Relaxed structures from a DFT study of an N dangling bond (backed by three Ga) near the interface of HfO2 on GaN(0001)

They can include metastable forms and reference structures, such as a clean host or a free molecule. Learned potentials proposed many of the starting structures, and made any amorphous part.

A periodic cell (Ga150H7Hf72N150O146, charge -1), relaxed in HSE06:
525
Lattice="11.037 11.47 0 -11.92 11.47 0 0.3635 -0.1144 23.3649" pbc="T T T"
N -2.542 2.617 0.095
N -6.595 6.401 0.14
N 4.884 6.413 0.133
N -1.216 7.879 0.098
N -10.486 10.259 0.115
N 0.999 10.271 0.124
N -5.197 11.896 0.08
N 6.28 11.904 0.09
N -2.976 14.085 0.089
N -6.157 14.879 0.07
N 5.331 14.868 0.09
N 2.122 15.46 0.123
N -1.668 19.355 0.092
N 0.581 1.62 0.158
N 2.566 4.013 0.161
N -0.518 4.736 0.196
N 1.857 7.063 0.208
N -4.472 8.644 0.211
N 7.006 8.646 0.214
N -7.31 9.347 0.211
N 4.17 9.363 0.225
N 0.133 13.083 0.19
N -0.947 16.204 0.157
N 1.391 18.504 0.153
N -3.472 5.65 0.279
N -2.146 10.941 0.331
N 9.334 10.943 0.328
N -8.296 12.451 0.319
N -3.914 17.114 0.271
N 3.226 12.466 0.375
Ga 4.365 4.587 0.733
Ga 0.557 8.447 0.719
Ga -2.65 9.086 0.717
Ga -8.665 10.669 0.722
Ga 3.925 16.056 0.731
Ga 0.116 19.922 0.705
Ga -3.095 20.563 0.722
Ga -0.748 2.919 0.818
Ga -3.935 3.801 0.791
Ga 1.254 5.285 0.827
Ga -1.648 6.126 0.844
Ga -5.643 10.094 0.843
Ga 5.843 10.088 0.846
Ga 2.802 10.611 0.775
Ga -3.445 12.327 0.791
Ga 8.045 12.329 0.791
Ga -6.626 13.087 0.795
Ga -1.194 14.394 0.825
Ga -4.395 15.262 0.779
Ga 0.813 16.743 0.809
Ga -2.091 17.592 0.821
Ga 3.572 7.639 0.928
Ga 4.952 13.111 0.872
Ga -9.621 13.644 0.871
Ga 1.805 13.686 0.91
Ga 3.104 19.099 0.906
Ga -4.847 6.873 0.954
Ga -11.798 11.409 0.968
Ga -0.335 11.408 0.985
Ga -5.287 18.339 0.951
N 4.444 4.592 2.733
N 0.511 8.409 2.724
N -2.594 9.146 2.725
N 3.999 16.053 2.729
N 0.065 19.867 2.71
N -3.037 20.616 2.725
N -0.806 3.01 2.795
N -3.907 3.827 2.764
N 1.351 5.337 2.789
N -1.707 6.117 2.797
N 3.584 7.638 2.85
N -5.653 9.983 2.796
N 5.828 9.986 2.803
N -8.753 10.656 2.767
N 2.732 10.678 2.77
N -3.45 12.241 2.755
N 8.026 12.242 2.757
N -6.533 13.025 2.778
N 4.938 13.021 2.807
N -9.663 13.746 2.837
N 1.827 13.738 2.844
N -1.245 14.482 2.795
N -4.347 15.296 2.754
N 0.911 16.795 2.771
N -2.147 17.581 2.779
N 3.132 19.095 2.829
N -4.816 6.866 2.856
N 6.665 6.867 2.855
N -0.374 11.428 2.885
N -0.815 22.898 2.872
Ga -2.576 2.544 3.41
Ga 2.692 4.065 3.398
Ga -0.398 4.808 3.414
Ga -3.461 5.599 3.436
Ga 4.891 6.342 3.441
Ga 1.797 7.119 3.41
Ga -1.255 7.908 3.391
Ga -4.348 8.679 3.408
Ga 7.133 8.676 3.412
Ga -7.427 9.429 3.4
Ga 4.061 9.433 3.418
Ga -10.494 10.149 3.413
Ga 0.981 10.153 3.431
Ga -2.17 10.922 3.408
Ga 9.316 10.923 3.404
Ga -5.219 11.761 3.411
Ga 6.272 11.752 3.43
Ga -8.31 12.454 3.351
Ga 3.169 12.459 3.412
Ga -3.024 14.015 3.406
Ga -6.129 14.804 3.38
Ga 5.353 14.814 3.398
Ga 2.252 15.54 3.409
Ga -0.841 16.281 3.412
Ga -3.902 17.064 3.428
Ga 4.444 17.814 3.431
Ga 1.35 18.585 3.401
Ga -1.698 19.373 3.381
Ga 0.509 1.759 3.457
Ga 0.06 13.229 3.466
N -8.316 12.463 5.337
N -6.115 14.786 5.346
N 0.495 1.765 5.403
N 2.707 4.073 5.367
N -0.389 4.822 5.382
N -3.467 5.598 5.388
N 4.913 6.361 5.387
N 1.814 7.121 5.377
N -1.262 7.893 5.364
N -4.344 8.653 5.367
N 7.132 8.653 5.372
N -7.428 9.405 5.363
N 4.049 9.414 5.375
N 0.955 10.167 5.387
N -2.152 10.932 5.366
N 9.324 10.93 5.364
N -5.216 11.713 5.362
N 6.261 11.714 5.375
N 3.162 12.466 5.364
N 0.055 13.237 5.407
N -3.021 14.003 5.374
N 8.456 14.002 5.377
N 5.362 14.784 5.355
N 2.263 15.54 5.369
N -0.831 16.292 5.378
N -3.908 17.067 5.382
N 4.469 17.827 5.378
N 1.369 18.585 5.367
N -1.707 19.359 5.355
N 0.507 21.631 5.376
Ga 2.281 2.269 5.962
Ga -0.818 3.045 6.029
Ga 4.476 4.575 5.987
Ga 1.377 5.336 6.006
Ga -1.698 6.111 6.011
Ga -4.801 6.878 6.005
Ga 6.68 6.875 6.011
Ga 3.583 7.634 6.005
Ga 0.495 8.388 6.021
Ga -2.588 9.157 6.021
Ga 8.892 9.155 6.02
Ga -5.67 9.927 5.991
Ga 5.812 9.926 6.006
Ga -8.756 10.683 5.973
Ga 2.723 10.681 6.002
Ga -0.386 11.442 5.997
Ga 11.094 11.44 5.988
Ga -3.46 12.213 6.006
Ga 8.023 12.212 6.011
Ga -6.552 12.985 5.951
Ga 4.932 12.986 5.972
Ga 1.834 13.744 5.983
Ga -1.264 14.517 6.032
Ga -4.35 15.278 5.992
Ga 7.133 15.279 5.996
Ga 4.033 16.047 5.992
Ga 0.932 16.806 6.008
Ga -2.143 17.58 6.01
Ga 3.139 19.103 5.994
Ga 0.05 19.857 6.011
N 2.279 2.269 7.917
N 4.489 4.574 7.934
N -5.675 9.911 7.944
N -8.763 10.673 7.929
N 2.718 10.679 7.949
N 11.091 11.452 7.945
N -6.535 12.966 7.9
N 4.942 12.965 7.914
N 1.836 13.74 7.929
N -4.337 15.271 7.948
N 7.142 15.27 7.948
N 4.045 16.042 7.935
N -0.811 3.049 8.006
N 1.38 5.335 7.978
N -1.703 6.105 7.977
N -4.804 6.876 7.968
N 6.676 6.875 7.975
N 3.58 7.629 7.969
N 0.487 8.386 7.981
N -2.588 9.159 7.981
N 8.889 9.156 7.981
N 5.804 9.913 7.956
N -0.385 11.456 7.952
N -3.453 12.196 7.963
N 8.023 12.194 7.966
N -1.253 14.518 8.008
N 0.935 16.802 7.977
N -2.147 17.573 7.976
N 3.135 19.094 7.958
N 0.041 19.85 7.972
Ga 2.728 4.046 8.537
Ga -8.301 12.467 8.514
Ga 3.176 12.473 8.538
Ga -6.116 14.745 8.528
Ga 5.364 14.746 8.532
Ga 2.284 15.519 8.544
Ga 0.499 21.651 8.548
Ga 0.532 1.749 8.579
Ga -0.384 4.848 8.635
Ga -3.478 5.596 8.579
Ga 4.905 6.354 8.598
Ga 1.82 7.122 8.608
Ga -1.284 7.885 8.642
Ga -4.355 8.663 8.63
Ga 7.124 8.661 8.639
Ga -7.436 9.409 8.581
Ga 4.045 9.411 8.6
Ga 0.941 10.186 8.564
Ga -2.127 10.931 8.636
Ga 9.351 10.929 8.634
Ga -5.229 11.686 8.572
Ga 6.249 11.687 8.588
Ga 0.088 13.223 8.593
Ga -3.033 13.975 8.581
Ga 8.448 13.974 8.578
Ga -0.83 16.317 8.637
Ga -3.92 17.064 8.587
Ga 4.462 17.826 8.591
Ga 1.375 18.591 8.6
Ga -1.727 19.352 8.642
N -8.277 12.465 10.438
N 2.763 4.029 10.476
N -3.501 5.583 10.529
N -7.449 9.409 10.54
N 0.936 10.199 10.498
N -5.218 11.662 10.519
N 6.256 11.669 10.535
N 3.198 12.479 10.461
N -6.109 14.723 10.457
N 5.371 14.723 10.457
N 2.32 15.505 10.48
N -3.943 17.052 10.539
N 0.492 21.658 10.484
N 0.562 1.756 10.556
N -0.373 4.853 10.648
N 4.878 6.349 10.566
N 1.799 7.116 10.593
N -1.291 7.879 10.601
N -4.365 8.672 10.585
N 7.112 8.671 10.594
N 4.031 9.417 10.556
N -2.101 10.935 10.602
N 9.374 10.932 10.6
N 0.121 13.234 10.568
N -3.033 13.949 10.556
N 8.447 13.948 10.55
N -0.82 16.323 10.65
N 4.436 17.822 10.557
N 1.354 18.582 10.583
N -1.735 19.346 10.601
Ga 7.105 15.251 11.047
Ga 2.371 2.254 11.1
Ga -0.807 3.022 11.056
Ga 4.521 4.522 11.129
Ga 1.473 5.274 11.133
Ga -4.812 6.888 11.14
Ga 0.469 8.45 11.114
Ga -8.774 10.709 11.06
Ga 2.706 10.719 11.086
Ga -6.525 12.953 11.131
Ga 1.925 13.737 11.127
Ga -1.252 14.494 11.071
Ga -4.377 15.249 11.058
Ga 4.082 15.996 11.116
Ga 1.022 16.746 11.127
Ga 0.026 19.912 11.113
Ga 6.665 6.886 11.155
Ga 3.568 7.654 11.193
Ga 11.138 11.439 11.236
Ga -3.483 12.134 11.168
Ga 7.998 12.135 11.169
Ga 4.95 12.961 11.159
Ga 3.121 19.121 11.184
Ga -1.778 6.118 11.29
Ga -2.601 9.157 11.334
Ga 8.877 9.155 11.338
Ga -5.71 9.934 11.263
Ga 5.771 9.938 11.279
Ga -0.341 11.449 11.252
Ga -2.221 17.588 11.301
O -8.976 10.992 12.848
O -0.89 2.772 12.904
O 2.087 5.274 12.935
H -2.626 9.249 12.89
H 8.863 9.248 12.893
O 2.505 11.03 12.868
O -6.541 12.725 12.93
O -1.331 14.253 12.921
O -4.41 15.138 12.927
O 7.066 15.136 12.915
O 4.353 15.69 12.941
O 1.607 16.731 12.942
O -5.077 6.876 12.981
O 6.413 6.871 12.998
O 0.639 8.637 12.982
O 4.912 12.75 12.958
O -9.412 13.794 12.984
O 2.052 13.867 13.021
O -7.125 15.692 12.956
O 0.191 20.081 12.987
O -2.231 6.239 13.058
O 3.41 7.865 13.078
O -5.839 9.906 13.124
O 5.657 9.914 13.141
O -11.581 11.522 13.11
O -0.108 11.553 13.121
O -3.618 12.068 13.096
O 7.861 12.072 13.097
O -2.653 17.708 13.077
O 2.946 19.318 13.07
Hf 0.698 1.913 13.939
Hf 1.543 7.051 13.875
Hf -3.108 13.925 13.903
Hf 8.373 13.933 13.896
Hf 1.086 18.5 13.893
Hf 0.249 13.397 13.988
Hf -5.043 5.085 14.086
Hf -7.985 12.268 14.118
Hf -5.484 16.549 14.113
Hf -6.343 8.02 14.175
Hf 5.156 8.033 14.193
Hf 3.48 12.294 14.174
Hf -10.251 10.181 14.325
Hf 1.232 10.199 14.339
Hf 2.893 15.801 14.333
Hf 3.354 4.355 14.365
O 4.714 6.033 14.633
Hf -4.59 11.054 14.631
Hf 6.901 11.078 14.647
O 4.262 17.489 14.613
O -0.039 5.991 14.653
O -0.486 17.449 14.696
O -2.507 4.099 15.033
Hf -2.046 6.194 14.996
O -4.662 8.983 14.972
O 6.84 9.001 14.992
Hf -2.499 17.654 15.017
O 1.462 3.432 15.08
O -2.952 15.558 15.052
O -8.4 10.45 15.156
O 3.088 10.459 15.173
O -10.045 12.288 15.16
O 1.44 12.281 15.15
O 1.032 14.882 15.198
O -1.004 1.829 15.348
O 2.415 5.937 15.4
O -1.467 13.296 15.358
O -7.926 13.958 15.398
O 1.972 17.372 15.421
O 1.447 8.298 15.454
O -6.344 11.834 15.531
O 5.137 11.859 15.549
O -4.176 13.172 15.523
O 7.318 13.179 15.519
O 3.528 14.001 15.457
O 1.002 19.749 15.47
O -4.046 6.305 15.568
O -4.493 17.736 15.584
O -0.145 10.17 15.8
O -5.936 15.543 15.803
O 5.587 15.552 15.775
O -0.577 21.643 15.801
O -2.935 10.707 15.87
O 8.571 10.741 15.888
O -7.198 8.361 16.099
O 4.299 8.376 16.112
O -1.781 7.936 16.229
O -2.224 19.412 16.223
Hf 0.699 4.923 16.274
Hf 0.248 16.412 16.338
Hf -3.649 8.815 16.665
Hf 7.859 8.872 16.681
Hf -1.213 11.638 16.679
Hf 10.316 11.679 16.691
Hf -5.891 13.664 16.716
Hf 5.573 13.69 16.711
O -1.502 5.28 16.822
Hf -7.278 10.363 16.842
Hf -2.114 3.133 16.886
Hf 4.202 10.377 16.86
Hf -9.347 13.609 16.932
Hf -2.56 14.606 16.9
O -1.946 16.736 16.859
Hf 2.992 7.1 17.009
Hf 2.082 13.671 17.049
Hf 2.537 18.575 17.008
O -5.23 10.149 17.12
O 6.249 10.174 17.137
O 2.491 4.241 17.177
Hf 0.026 8.575 17.168
Hf -0.432 20.058 17.166
O 4.612 5.843 17.342
O 4.2 17.307 17.311
Hf -4.812 5.459 17.413
O 0.774 6.564 17.441
O 1.981 15.804 17.363
O 0.396 12.68 17.55
Hf -5.294 16.923 17.452
O 0.299 18.069 17.495
O 0.895 1.26 17.605
O -0.137 3.618 17.569
O -4.393 14.914 17.581
O 7.096 14.924 17.581
O -0.563 15.076 17.619
O -8.374 11.915 17.713
O 3.111 11.976 17.713
O -4.611 7.497 17.913
O 6.922 7.503 17.909
O 2.084 8.881 17.856
O 1.628 20.355 17.869
O -2.126 12.908 18.03
O 9.377 12.923 18.023
O -7.596 14.194 18.145
O 3.973 14.279 18.113
O -0.84 10.194 18.18
O -1.257 21.68 18.184
O -5.778 12.365 18.339
O 5.683 12.388 18.355
O -3.265 9.532 18.666
O 8.225 9.591 18.673
Hf 3.713 4.642 18.822
Hf -1.104 5.642 18.809
O -3.061 5.836 18.772
O -7.033 9.823 18.838
Hf 3.379 16.183 18.809
O -3.536 17.251 18.839
O 4.441 9.846 18.852
Hf -1.572 17.085 18.866
O 2.996 6.651 19.083
O -0.853 7.645 19.096
Hf -5.066 10.539 19.15
O 2.629 18.169 19.07
O -1.495 19.11 19.111
Hf 0.088 2.363 19.222
Hf 6.402 10.567 19.171
Hf -0.408 13.726 19.201
O -6.136 16.236 19.244
O 5.423 16.308 19.248
O 1.652 14.223 19.343
O 1.931 3.318 19.417
O -1.402 3.777 19.632
Hf 3.903 12.579 19.632
Hf -8.6 8.899 19.721
Hf 2.866 8.901 19.719
Hf -7.568 12.489 19.668
O -1.862 15.192 19.652
Hf -3.991 19.068 19.727
Hf -3.614 7.562 19.758
Hf -1.809 10.443 19.947
Hf 9.697 10.524 19.946
O -0.005 0.599 20.28
O -0.495 12.013 20.305
O 6.476 8.923 20.446
O -8.995 10.694 20.44
O 2.372 10.707 20.35
O -3.528 11.604 20.424
O 7.943 11.654 20.431
O -5.037 8.905 20.457
O -6.144 11.463 20.732
O 5.301 11.517 20.745
O -6.378 13.908 20.72
O 5.109 13.953 20.706
O 0.915 16.583 20.807
O 0.929 19.355 20.846
O 1.429 7.958 20.919
O -2.394 8.684 20.95
O 3.841 4.707 20.981
O -1.506 5.943 21.031
O -9.132 13.055 21.018
O 3.46 16.157 20.96
O -2.846 20.247 20.989
O -7.467 7.893 21.122
O 4.051 7.939 21.098
O -1.86 17.386 21.069
O 1.224 5.272 21.157
O -4.619 6.441 21.2
Hf -5.794 15.818 21.154
Hf 5.695 15.862 21.163
O -5.046 17.916 21.167
O -0.704 21.363 21.209
O 0.102 2.866 21.328
Hf -0.573 7.787 21.283
O -0.311 9.844 21.254
O 2.513 12.944 21.323
O -0.28 14.313 21.298
O -3.999 14.865 21.271
O 7.483 14.883 21.271
Hf -1.065 19.325 21.294
Hf 2.04 3.421 21.529
Hf 2.691 6.462 21.529
Hf -4.81 12.768 21.502
Hf 6.673 12.808 21.5
Hf 1.666 14.797 21.452
Hf 2.2 17.895 21.459
Hf 1.018 11.384 21.605
Hf -10.404 11.452 21.613
Hf -1.516 3.976 21.681
Hf -1.945 15.404 21.683
Hf -5.717 8.036 22.1
Hf 5.8 8.019 22.067
H -3.67 17.237 22.647
H -3.218 5.781 22.657
H -1.678 10.833 22.687
H 9.802 10.833 22.684
H 3.53 12.458 22.724
